Relaxed crystal structures

Cu4Co5O9 (Cm), relaxed in r2SCAN+U:
{"group": "Cm", "cell": {"a": 4.933, "b": 2.864, "c": 25.066, "beta": 90.96}, "sites": [["Cu", "2a", 0, 0, 0], ["Cu", "2a", 0.0362, 0, 0.4479], ["Cu", "2a", 0.3137, 0, 0.7761], ["Cu", "2a", 0.3512, 0, 0.2239], ["Co", "2a", 0.363, 0, 0.5593], ["Co", "2a", 0.6569, 0, 0.888], ["Co", "2a", 0.6756, 0, 0.1119], ["Co", "2a", 0.6942, 0, 0.3359], ["Co", "2a", 0.9729, 0, 0.6642], ["O", "2a", 0.0061, 0, 0.0731], ["O", "2a", 0.0313, 0, 0.3745], ["O", "2a", 0.0401, 0, 0.521], ["O", "2a", 0.3085, 0, 0.7027], ["O", "2a", 0.3197, 0, 0.8492], ["O", "2a", 0.3451, 0, 0.1506], ["O", "2a", 0.3571, 0, 0.297], ["O", "2a", 0.6319, 0, 0.6234], ["O", "2a", 0.994, 0, 0.9266]]}

CuCo2O3 (R-3m), relaxed in r2SCAN+U:
{"group": "R-3m", "cell": {"a": 3.037, "c": 23.952}, "sites": [["Cu", "3a", 0, 0, 0], ["Co", "6c", 0, 0, 0.2189], ["O", "3b", 0, 0, 0.5], ["O", "6c", 0, 0, 0.0748]]}
